Relaxed point defects in V2Ti3Si3 (P63/mcm)

Each is one defect in a periodic cell, named by the atoms that it adds and removes. Nearby atoms may have rearranged, and its site needn't be the most stable one. Unless it was free, the lattice is the bulk crystal's, which may come from another functional.

One Ti vacancy (Si36Ti35V24, net moment 0.1 μB), relaxed in r2SCAN:
95
Lattice="3.6592 -6.338 9.8576 -7.3184 0 9.8576 0 0 -29.5729" pbc="T T T"
Ti 0.887 -1.549 -25.863
Ti -1.806 0 -25.872
Ti -0.9 -1.557 -23.416
Si -2.919 0 -23.408
Si -1.454 -2.518 -20.951
Si 2.199 -3.812 -20.939
Si -4.412 0 -20.902
Ti -1.821 0 -20.938
Ti 2.756 -4.808 -18.483
Si 1.462 -2.533 -18.484
Ti -0.906 -1.538 -18.483
Si -3.014 0 -18.483
V -0.001 -4.223 -17.253
V -3.642 -2.131 -17.237
Si -4.413 0 -16.066
Si 2.199 -3.813 -16.025
Si -1.455 -2.519 -16.018
Ti -1.823 0 -16.028
V -0.003 -4.227 -14.788
V -3.658 -2.105 -14.779
Ti 2.759 -4.781 -13.558
Si -5.859 -2.523 -13.554
Si 1.458 -2.528 -13.559
Ti -0.898 -1.558 -13.56
Si -2.201 -3.812 -13.549
Ti -5.51 0 -13.546
Si -2.917 0 -13.55
V 0 -4.23 -12.328
V -3.658 -2.115 -12.316
Ti -2.772 -4.789 -11.098
Si 2.205 -3.82 -11.093
Si -1.457 -2.531 -11.107
Ti -6.413 -1.554 -11.089
Ti 0.904 -1.568 -11.091
Si -4.392 0 -11.077
Ti -1.792 0 -11.083
V 0.018 -4.207 -9.87
V -3.644 -2.125 -9.848
Ti 2.753 -4.8 -8.626
Si -2.174 -3.919 -8.624
Si 1.457 -2.526 -8.625
Ti -0.925 -1.59 -8.625
Ti -5.51 0 -8.622
Si -2.913 0 -8.625
V 0.017 -4.207 -7.38
V -3.644 -2.124 -7.399
Si 2.204 -3.819 -6.16
Ti -6.415 -1.555 -6.166
Ti 0.905 -1.566 -6.157
Si -4.394 0 -6.165
Ti -1.794 0 -6.166
Ti -2.772 -4.788 -6.148
Si -1.457 -2.532 -6.142
V 0.001 -4.233 -4.921
V -3.658 -2.119 -4.933
Si -2.199 -3.814 -3.696
Si 1.458 -2.526 -3.691
Ti -0.9 -1.558 -3.687
Ti -5.518 0 -3.695
Si -2.918 0 -3.704
V 0.002 -4.223 -2.458
V -3.661 -2.112 -2.466
Ti -2.754 -4.784 -1.232
Si -1.46 -2.526 -1.224
Ti 0.887 -1.549 -1.241
Si -4.407 0 -1.228
Ti -1.808 0 -1.237
V 0.015 -4.212 0.009
V -3.661 -2.114 -0.001
Ti 2.734 -4.747 1.232
Si -2.197 -3.805 1.231
Ti -0.904 -1.53 1.233
Ti -5.538 0 1.229
Si -2.934 0 1.232
V 0.015 -4.214 2.458
V -3.66 -2.115 2.463
Ti -2.756 -4.783 3.691
Si -1.46 -2.525 3.69
Si -4.405 0 3.686
V 0.002 -4.219 4.925
V -3.662 -2.111 4.927
Ti -4.558 -4.78 6.156
Ti 2.759 -4.78 6.17
Si -2.201 -3.81 6.156
Ti -5.514 0 6.152
V -0.002 -4.226 7.392
V -3.659 -2.108 7.387
Ti -2.755 -4.77 8.624
Si -5.117 -3.807 8.608
V -3.641 -2.131 9.845
V -0.002 -4.224 9.857
Si -2.202 -3.812 11.091
Si -5.833 -2.419 11.092
Ti -2.755 -4.772 13.558
Si -5.116 -3.806 13.573

One V vacancy (Si36Ti36V23, net moment 2.3 μB), relaxed in r2SCAN:
95
Lattice="3.6592 -6.338 9.8576 -7.3184 0 9.8576 0 0 -29.5729" pbc="T T T"
Ti -0.9 -1.564 -23.409
Si -2.913 0 -23.412
Ti 0.883 -1.561 -20.965
Ti -1.79 -0.008 -20.952
Si -1.459 -2.537 -20.945
V 0.028 -4.209 -19.715
Ti 2.749 -4.792 -18.466
Ti -0.892 -1.57 -18.48
Si -2.911 0 -18.495
V -0.01 -4.22 -17.249
V -3.659 -2.113 -17.25
Ti 1.855 -6.336 -16.022
Si -1.464 -2.526 -16.012
Ti -6.416 -1.558 -16.02
Ti 0.892 -1.56 -16.017
Si -4.399 -0.005 -16.012
Ti -1.8 -0.003 -16.02
V 0 -4.224 -14.786
V -3.659 -2.113 -14.759
Si -2.203 -3.812 -13.552
Si -5.859 -2.524 -13.552
Ti -0.892 -1.56 -13.556
Si -2.916 -0.002 -13.552
V 0.01 -4.22 -12.324
V -3.659 -2.113 -12.283
Si -0.733 -6.333 -11.088
Ti -2.749 -4.792 -11.107
Si -5.1 -3.785 -11.079
Si 2.204 -3.817 -11.078
Si -1.491 -2.524 -11.079
Ti 0.892 -1.57 -11.093
Si -4.387 -0.029 -11.079
V -0.028 -4.209 -9.858
Ti -1.854 -6.325 -8.622
Si -2.219 -3.785 -8.636
Si -5.828 -2.524 -8.636
Si 1.459 -2.537 -8.627
Ti -0.883 -1.561 -8.608
Si -2.931 -0.029 -8.636
V 0 -4.237 -7.391
V -3.659 -2.113 -7.433
Ti -2.755 -4.786 -6.159
Si -5.116 -3.812 -6.163
Si 2.202 -3.815 -6.161
Si -1.46 -2.524 -6.163
Ti 0.9 -1.564 -6.164
Si -4.402 -0.002 -6.163
V -3.659 -2.113 -4.956
V -0.001 -4.226 -4.929
Ti -1.863 -6.33 -3.698
Ti -4.557 -4.777 -3.696
Ti 2.755 -4.776 -3.694
Si -2.204 -3.807 -3.703
Si -5.855 -2.526 -3.703
Si 1.457 -2.523 -3.697
Ti -0.902 -1.558 -3.696
Ti -5.518 -0.003 -3.696
Si -2.919 -0.005 -3.703
V -0.01 -4.219 -2.467
V -3.659 -2.113 -2.466
Ti 1.865 -6.322 -1.249
Ti -2.745 -4.781 -1.235
Si 2.192 -3.806 -1.23
Si -1.456 -2.521 -1.221
Si -4.407 0 -1.221
V 0 -4.257 0
V -3.659 -2.113 0.001
Ti -1.865 -6.322 1.249
Ti -4.547 -4.784 1.237
Ti 2.745 -4.781 1.235
Si -2.192 -3.806 1.23
Si 1.456 -2.521 1.221
Ti -0.902 -1.546 1.237
Ti -5.529 -0.008 1.237
V 0.01 -4.219 2.467
V -3.659 -2.113 2.466
Ti 1.863 -6.33 3.698
Ti -2.755 -4.776 3.694
Si -1.457 -2.523 3.697
Si -4.405 0 3.697
V 0.001 -4.226 4.929
V -3.659 -2.113 4.929
Ti 2.755 -4.786 6.159
Si -2.202 -3.815 6.161
V 0 -4.237 7.391
V -3.659 -2.113 7.392
Ti 1.854 -6.325 8.622
Ti -2.772 -4.784 8.621
Ti -6.416 -1.546 8.621
V -3.659 -2.113 9.856
Si 0.733 -6.333 11.088
Si -2.204 -3.817 11.078
Ti -2.761 -4.777 13.553
Si -5.115 -3.807 13.561
Ti -1.855 -6.336 16.022

One Si vacancy (Si35Ti36V24, net moment 1.5 μB), relaxed in r2SCAN:
95
Lattice="3.6592 -6.338 9.8576 -7.3184 0 9.8576 0 0 -29.5729" pbc="T T T"
Ti 0.89 -1.547 -25.87
Ti -1.815 0 -25.875
Si 1.457 -2.524 -23.409
Ti -0.903 -1.558 -23.407
Si -2.922 0 -23.412
Si -4.393 0 -20.973
Ti -1.821 0 -20.951
Si 2.198 -3.815 -20.938
Si -1.459 -2.511 -20.938
Ti 0.897 -1.556 -20.944
V -3.66 -2.103 -19.728
Ti 2.769 -4.799 -18.483
Si 1.449 -2.532 -18.48
Ti -0.918 -1.509 -18.478
Ti -5.249 0 -18.483
V -0.009 -4.224 -17.25
V -3.648 -2.089 -17.245
Si 2.198 -3.813 -16.026
Si -1.454 -2.51 -16.02
Si -4.395 0 -15.989
Ti -1.82 0 -16.005
V -0.001 -4.224 -14.789
V -3.656 -2.118 -14.775
Si -2.201 -3.812 -13.552
Ti -0.9 -1.559 -13.556
Ti 2.756 -4.78 -13.55
Ti -5.516 0 -13.547
Si -2.917 0 -13.54
V 0.002 -4.217 -12.331
V -3.661 -2.115 -12.315
Ti -2.767 -4.789 -11.089
Si 2.2 -3.827 -11.081
Si -1.458 -2.533 -11.089
Ti 0.903 -1.574 -11.087
Si -4.401 0 -11.078
Ti -1.795 0 -11.079
V -0.001 -4.235 -9.87
V -3.654 -2.125 -9.851
Ti 2.741 -4.829 -8.62
Si -2.185 -3.848 -8.622
Si 1.455 -2.547 -8.628
Ti -0.906 -1.575 -8.626
Ti -5.515 0 -8.621
Si -2.913 0 -8.623
V 0.011 -4.249 -7.387
V -3.651 -2.124 -7.396
Ti -2.769 -4.791 -6.155
Si 2.205 -3.828 -6.163
Si -1.454 -2.537 -6.164
Ti -6.418 -1.552 -6.158
Ti 0.905 -1.575 -6.166
Si -4.395 0 -6.163
Ti -1.792 0 -6.165
V 0.003 -4.22 -4.917
V -3.657 -2.117 -4.932
Ti 2.759 -4.778 -3.699
Si -2.203 -3.814 -3.693
Si -5.858 -2.524 -3.699
Si 1.458 -2.526 -3.694
Ti -0.901 -1.56 -3.695
Ti -5.518 0 -3.701
Si -2.918 0 -3.706
V -0.002 -4.223 -2.457
V -3.66 -2.113 -2.463
Ti -2.762 -4.782 -1.229
Si -1.461 -2.523 -1.223
Ti 0.892 -1.549 -1.231
Si -4.412 0 -1.229
Ti -1.817 0 -1.239
V 0.006 -4.213 0.007
V -3.668 -2.115 -0.003
Si -2.21 -3.806 1.235
Ti -0.891 -1.539 1.232
Ti -5.536 0 1.232
Si -2.926 0 1.229
V 0.008 -4.214 2.461
V -3.668 -2.114 2.465
Ti -2.758 -4.786 3.7
Si -1.461 -2.525 3.689
Si -4.412 0 3.692
V 0.002 -4.221 4.926
V -3.66 -2.114 4.926
Ti 2.758 -4.778 6.163
Si -2.199 -3.814 6.158
Ti -5.52 0 6.161
V -0.001 -4.225 7.394
V -3.658 -2.121 7.385
Ti -2.756 -4.764 8.629
Si -5.117 -3.805 8.626
V -0.009 -4.223 9.855
Ti -4.565 -4.763 11.089
Si -2.204 -3.791 11.087
Si -5.844 -2.489 11.093
Ti -2.755 -4.763 13.55
Si -5.113 -3.801 13.551
